Relaxed structures from a DFT study of the aqueous equilibrium [Ni(H2O)6]²⁺ + C3H10N2 ⇌ [Ni(C3H10N2)(H2O)4]²⁺ + 2 H2O; ligand, in any protonation state: 1,3-diaminopropane

They can include metastable forms and fragments. Learned potentials proposed many of the starting structures.

A dissolved species (3 C, 18 H, 2 N, 1 Ni and 4 O atoms, charge +2, triplet), relaxed in B3LYP-D4 in a continuum of water:
28
pbc="F F F"
Ni 0.792 -0.125 0.49
N 0.504 0.362 -1.503
C -0.817 0.9 -1.899
C -1.967 -0.015 -1.491
C -2.227 -0.105 0.01
N -1.147 -0.815 0.732
H 0.699 -0.482 -2.051
H 1.233 1.029 -1.766
H -0.843 1.058 -2.99
H -0.935 1.887 -1.424
H -2.884 0.365 -1.968
H -1.802 -1.028 -1.902
H -2.309 0.907 0.438
H -3.189 -0.614 0.186
H -1.146 -1.799 0.446
H -1.363 -0.825 1.732
O 2.841 0.498 0.42
O 1.53 -2.056 -0.047
O 0.379 1.854 1.147
O 1.255 -0.672 2.508
H 2.052 -0.226 2.839
H 2.955 1.432 0.18
H 0.328 1.919 2.114
H 1.577 -2.648 0.722
H 3.375 0.003 -0.222
H 0.993 -2.533 -0.7
H 0.571 -0.502 3.175
H -0.455 2.231 0.823

A dissolved species (3 C, 16 H, 2 N, 1 Ni and 3 O atoms, charge +2, triplet), relaxed in B3LYP-D4 in a continuum of water:
25
pbc="F F F"
Ni 0.718 0.898 -0.218
N -0.922 0.018 -1.029
C -1.187 -1.373 -0.593
C -1.299 -1.498 0.925
C 0.009 -1.335 1.692
N 0.535 0.051 1.636
H -0.832 0.046 -2.049
H -1.731 0.605 -0.806
H -2.118 -1.731 -1.061
H -0.365 -2.004 -0.966
H -1.692 -2.502 1.149
H -2.048 -0.78 1.304
H -0.142 -1.626 2.744
H 0.777 -2.006 1.276
H 1.449 0.083 2.099
H -0.071 0.656 2.198
O 1.364 2.03 -1.841
O 2.19 -0.473 -0.769
O -0.149 2.666 0.482
H -0.919 2.575 1.067
H 0.763 2.725 -2.157
H 2.442 -0.477 -1.707
H 1.629 1.538 -2.636
H 2.014 -1.403 -0.551
H -0.413 3.317 -0.189

A dissolved species (3 C, 18 H, 2 N, 1 Ni and 4 O atoms, charge +2, triplet), relaxed in B3LYP-D4 in a continuum of water:
28
pbc="F F F"
Ni -0.537 0.722 0.012
N -0.611 -1.049 1.081
C 0.643 -1.823 1.216
C 1.275 -2.152 -0.134
C 1.852 -0.961 -0.892
N 0.803 -0.035 -1.376
H -1.319 -1.633 0.627
H -0.982 -0.846 2.013
H 1.343 -1.229 1.824
H 0.445 -2.759 1.765
H 2.095 -2.865 0.045
H 0.54 -2.678 -0.77
H 2.532 -0.392 -0.24
H 2.449 -1.325 -1.745
H 1.246 0.76 -1.846
H 0.255 -0.506 -2.102
O 0.989 1.595 1.205
O -0.615 2.618 -0.987
O -1.912 1.625 1.383
O -2.229 0.124 -1.153
H 1.741 1.016 1.408
H 0.641 1.869 2.069
H -0.853 2.563 -1.926
H 0.234 3.089 -0.967
H -2.314 2.428 1.013
H -2.659 1.072 1.663
H -2.081 0.025 -2.108
H -2.972 0.744 -1.076

A dissolved species (3 C, 18 H, 2 N, 1 Ni and 4 O atoms, charge +2, triplet), relaxed in B3LYP-D4 in a continuum of water:
28
pbc="F F F"
Ni 0.657 -0.513 0.383
N -0.707 -0.855 -1.14
C -1.875 0.05 -1.24
C -1.471 1.519 -1.32
C -0.849 2.096 -0.052
N 0.498 1.545 0.218
H -1.035 -1.82 -1.054
H -0.184 -0.823 -2.02
H -2.475 -0.214 -2.126
H -2.509 -0.117 -0.356
H -2.377 2.103 -1.547
H -0.784 1.67 -2.173
H -0.791 3.193 -0.14
H -1.485 1.869 0.817
H 0.865 1.96 1.079
H 1.139 1.844 -0.522
O 2.277 -0.628 -1.003
O -0.777 -0.578 1.955
O 2.155 -0.29 1.895
O 0.963 -2.615 0.679
H 2.165 -0.088 -1.803
H 3.11 -0.322 -0.608
H -0.559 -1.234 2.636
H -1.691 -0.778 1.695
H 2.338 -1.134 2.34
H 1.929 0.328 2.609
H 0.152 -3.1 0.902
H 1.321 -3.065 -0.103

A dissolved species (3 C, 14 H, 2 N, 1 Ni and 2 O atoms, charge +2, singlet), relaxed in B3LYP-D4 in a continuum of water:
22
pbc="F F F"
Ni 1.106 -0.246 -0.215
N -0.442 -0.158 -1.321
C -1.528 0.746 -0.858
C -2.107 0.277 0.468
C -1.087 0.238 1.596
N 0.025 -0.7 1.29
H -0.812 -1.11 -1.435
H -0.136 0.132 -2.255
H -2.314 0.768 -1.629
H -1.105 1.758 -0.772
H -2.556 -0.724 0.342
H -2.921 0.959 0.756
H -1.568 -0.089 2.531
H -0.647 1.232 1.768
H -0.353 -1.645 1.147
H 0.636 -0.769 2.11
O 2.287 0.234 -1.682
O 2.705 -0.286 0.883
H 3.511 -0.188 0.346
H 2.086 1.07 -2.139
H 2.366 -0.438 -2.383
H 2.856 -1.062 1.452

A dissolved species (3 C, 14 H, 2 N, 1 Ni and 2 O atoms, charge +2, singlet), relaxed in B3LYP-D4 in a continuum of water:
22
pbc="F F F"
Ni -0.422 -0.209 -1.077
N -0.723 -1.072 0.593
C -0.467 -0.242 1.8
C 1.001 0.144 1.905
C 1.504 0.958 0.723
N 1.362 0.205 -0.551
H -1.697 -1.393 0.604
H -0.15 -1.925 0.633
H -0.772 -0.817 2.689
H -1.108 0.649 1.734
H 1.615 -0.768 2.013
H 1.143 0.734 2.823
H 0.941 1.897 0.619
H 2.567 1.21 0.861
H 1.887 -0.677 -0.489
H 1.808 0.732 -1.308
O -2.215 -0.616 -1.713
O -0.134 0.645 -2.794
H -2.48 -1.552 -1.683
H -2.926 -0.126 -1.262
H -0.945 0.668 -3.332
H 0.209 1.557 -2.79

A dissolved species with 12 outer waters (3 C, 42 H, 2 N, 1 Ni and 16 O atoms, charge +2, triplet), relaxed in B3LYP-D4 in a continuum of water:
64
pbc="F F F"
Ni 0.16 -0.412 -0.347
N 0.332 -1.925 1.069
C 1.646 -2.586 1.218
C 2.156 -3.181 -0.09
C 2.556 -2.16 -1.15
N 1.396 -1.421 -1.691
H -0.373 -2.634 0.854
H 0.059 -1.537 1.974
H 2.36 -1.839 1.593
H 1.576 -3.382 1.98
H 3.042 -3.794 0.14
H 1.4 -3.873 -0.505
H 3.252 -1.427 -0.717
H 3.087 -2.672 -1.97
H 1.733 -0.735 -2.369
H 0.815 -2.066 -2.233
O 1.797 0.613 0.483
O -0.142 1.213 -1.743
O -1.209 0.71 0.932
O -1.639 -1.283 -1.209
H 1.775 1.559 0.222
H 1.778 0.597 1.479
H 0.058 0.997 -2.688
H 0.396 1.999 -1.492
H -1.936 1.013 0.344
H -1.661 0.149 1.613
H -1.479 -1.597 -2.141
H -2.285 -0.554 -1.303
O -0.258 -1.02 4.259
H -0.038 -1.935 4.49
H -1.103 -1.072 3.754
O 1.773 0.531 3.165
H 1.052 -0.034 3.526
H 1.565 1.445 3.474
O 2.914 -0.22 -4.58
H 3.463 0.223 -3.914
H 3.066 -1.167 -4.428
O -1.036 -1.958 -3.738
H -0.62 -1.123 -4.06
H -1.775 -2.133 -4.34
O -2.792 -2.864 0.737
H -3.687 -3.155 0.508
H -2.463 -2.369 -0.051
O 1.166 3.159 3.813
H 0.645 3.257 4.625
H 0.52 3.281 3.073
O 1.267 3.163 -0.457
H 0.656 3.403 0.287
H 1.798 3.947 -0.658
O -2.811 1.289 -1.221
H -1.942 1.531 -1.615
H -3.452 1.955 -1.508
O -0.439 3.279 1.623
H -0.737 2.353 1.464
H -1.251 3.838 1.574
O 0.271 0.401 -4.305
H -0.01 0.98 -5.03
H 1.229 0.208 -4.462
O -2.676 4.888 1.482
H -3.024 4.962 0.579
H -3.421 4.545 2
O -2.482 -0.97 2.653
H -3.336 -0.684 3.011
H -2.681 -1.706 2.015
